Relaxed structures: P-3m1 MgI2(0001) on Cmc21 Ag2GeS3(100)

6 cells of MgI2(0001) on 2 of Ag2GeS3(100), with [1-100] along [010]; the film is strained by +3.2% and −2.8% in the plane and +0.2% along its normal. The learned potential PET-MAD placed the film on the substrate, for up to three pairs of terminations. DFT then relaxed up to 6 Å on each side of the interface, with the rest of the substrate held and the rest of the film rigid, and the same atoms of each slab alone.

The interface (32 Ag, 16 Ge, 36 I, 18 Mg and 48 S atoms), relaxed in r2SCAN+rVV10:
150
Lattice="0 6.995 0 -12.8606 0 0 0 0 56" pbc="T T F"
S -12.127 2.043 7.239
S -5.697 2.043 7.239
S -8.917 4.957 7.234
S -2.487 4.957 7.234
Ag -9.844 2.766 7.887
Ag -3.414 2.766 7.887
Ag -6.638 4.227 7.883
Ag -0.207 4.227 7.883
Ge -12.65 1.108 9.12
Ge -6.219 1.108 9.12
Ge -9.436 5.888 9.117
Ge -3.006 5.888 9.117
S -8.545 0.989 9.192
S -2.115 0.989 9.192
S -11.761 6.005 9.185
S -5.331 6.005 9.185
S -12.116 2.107 10.986
S -5.685 2.107 10.986
Ag -9.642 2.52 10.968
Ag -3.212 2.52 10.968
Ag -12.854 4.477 10.97
Ag -6.423 4.477 10.97
S -8.899 4.892 10.985
S -2.469 4.892 10.985
Ag -6.439 1.037 13.199
Ag -0.008 1.037 13.199
S -8.93 1.36 13.155
S -2.5 1.36 13.155
S -12.146 5.635 13.155
S -5.715 5.635 13.155
Ag -9.654 5.958 13.199
Ag -3.224 5.958 13.199
Ge -9.464 2.377 15.001
Ge -3.034 2.377 15.001
S -11.8 2.51 15.001
S -5.37 2.51 15.001
S -8.585 4.485 15.001
S -2.155 4.485 15.001
Ge -12.679 4.618 15.001
Ge -6.249 4.618 15.001
Ag -6.439 1.037 16.802
Ag -0.008 1.037 16.802
S -8.93 1.36 16.846
S -2.5 1.36 16.846
S -12.146 5.635 16.846
S -5.715 5.635 16.846
Ag -9.654 5.958 16.802
Ag -3.224 5.958 16.802
S -12.146 2.138 19.009
S -5.715 2.138 19.009
S -8.93 4.857 19.009
S -2.5 4.857 19.009
Ag -9.654 2.46 19.053
Ag -3.224 2.46 19.053
Ag -6.439 4.535 19.053
Ag -0.008 4.535 19.053
S -8.585 0.988 20.855
S -2.155 0.988 20.855
Ge -12.679 1.121 20.855
Ge -6.249 1.121 20.855
Ge -9.464 5.875 20.855
Ge -3.034 5.875 20.855
S -11.8 6.007 20.855
S -5.37 6.007 20.855
S -12.146 2.138 22.701
S -5.715 2.138 22.701
Ag -9.654 2.46 22.657
Ag -3.224 2.46 22.657
Ag -6.439 4.535 22.657
Ag -0.008 4.535 22.657
S -8.93 4.857 22.701
S -2.5 4.857 22.701
Ag -0.014 0.957 24.85
Ag -6.356 1.026 24.926
S -8.854 1.406 24.865
S -2.493 1.36 24.861
S -12.078 5.596 24.864
S -5.697 5.606 24.875
Ag -9.585 6.011 24.905
Ag -3.208 5.964 24.893
S -11.757 2.467 26.627
Ge -9.417 2.426 26.711
Ge -2.985 2.365 26.737
S -8.557 4.534 26.738
S -2.108 4.463 26.664
Ge -12.631 4.56 26.705
Ge -6.211 4.61 26.75
S -5.328 2.503 26.752
Ag -0.126 0.721 27.983
Ag -3.367 6.2 27.998
Ag -6.656 0.757 28.06
Ag -9.907 6.306 28.062
S -2.436 1.414 28.601
S -8.937 1.507 28.613
S -12.158 5.46 28.614
S -5.677 5.566 28.621
I -2.098 3.594 31.74
I -8.523 0.018 31.793
I -12.821 0.109 31.766
I -4.251 0.069 31.764
I -6.398 3.514 31.763
I -10.672 3.552 31.751
Mg -10.676 1.229 33.439
Mg -2.105 1.247 33.426
Mg -12.82 4.722 33.408
Mg -8.534 4.68 33.438
Mg -4.244 4.711 33.413
Mg -6.386 1.211 33.453
I -12.824 2.392 35.095
I -8.538 2.359 35.114
I -4.237 2.381 35.097
I -10.685 5.867 35.088
I -6.382 5.854 35.096
I -2.101 5.886 35.082
I -10.675 3.465 38.63
I -6.388 3.465 38.63
I -2.101 3.465 38.63
I -12.819 6.962 38.63
I -8.532 6.962 38.63
I -4.245 6.962 38.63
Mg -10.675 1.133 40.298
Mg -6.388 1.133 40.298
Mg -2.101 1.133 40.298
Mg -12.819 4.631 40.298
Mg -8.532 4.631 40.298
Mg -4.245 4.631 40.298
I -12.819 2.299 41.967
I -8.532 2.299 41.967
I -4.245 2.299 41.967
I -10.675 5.797 41.967
I -6.388 5.797 41.967
I -2.101 5.797 41.967
I -10.679 3.415 45.485
I -6.393 3.415 45.485
I -2.106 3.415 45.485
I -12.823 6.912 45.485
I -8.536 6.912 45.485
I -4.249 6.912 45.485
Mg -10.68 1.078 47.144
Mg -6.393 1.078 47.144
Mg -2.106 1.078 47.144
Mg -12.823 4.575 47.144
Mg -8.537 4.575 47.144
Mg -4.25 4.575 47.144
I -12.821 2.238 48.8
I -8.534 2.238 48.8
I -4.248 2.238 48.8
I -10.678 5.736 48.8
I -6.391 5.736 48.8
I -2.104 5.736 48.8

The strained slab of P-3m1 MgI2(0001) alone (36 I and 18 Mg atoms), relaxed in r2SCAN+rVV10:
54
Lattice="0 6.995 0 -12.8606 0 0 0 0 30.24" pbc="T T F"
I -12.822 0.05 6.621
I -8.535 0.052 6.623
I -4.247 0.051 6.623
I -6.391 3.549 6.62
I -2.105 3.549 6.621
I -10.678 3.55 6.622
Mg -10.678 1.213 8.28
Mg -6.39 1.214 8.278
Mg -2.103 1.213 8.28
Mg -12.82 4.71 8.279
Mg -8.534 4.711 8.28
Mg -4.247 4.71 8.28
I -12.822 2.37 9.941
I -8.535 2.37 9.938
I -4.249 2.369 9.94
I -10.677 5.868 9.94
I -6.391 5.869 9.938
I -2.106 5.866 9.938
I -10.676 3.478 13.449
I -6.389 3.478 13.449
I -2.103 3.478 13.449
I -12.82 6.975 13.449
I -8.533 6.975 13.449
I -4.246 6.975 13.449
Mg -10.676 1.146 15.118
Mg -6.389 1.146 15.118
Mg -2.103 1.146 15.118
Mg -12.82 4.644 15.118
Mg -8.533 4.644 15.118
Mg -4.246 4.644 15.118
I -12.82 2.312 16.786
I -8.533 2.312 16.786
I -4.246 2.312 16.786
I -10.676 5.809 16.786
I -6.389 5.809 16.786
I -2.103 5.809 16.786
I -10.681 3.428 20.305
I -6.394 3.428 20.305
I -2.107 3.428 20.305
I -12.824 6.925 20.305
I -8.537 6.925 20.305
I -4.25 6.925 20.305
Mg -10.681 1.091 21.964
Mg -6.394 1.091 21.964
Mg -2.107 1.091 21.964
Mg -12.825 4.588 21.964
Mg -8.538 4.588 21.964
Mg -4.251 4.588 21.964
I -12.823 2.251 23.62
I -8.536 2.251 23.62
I -4.249 2.251 23.62
I -10.679 5.749 23.62
I -6.392 5.749 23.62
I -2.105 5.749 23.62
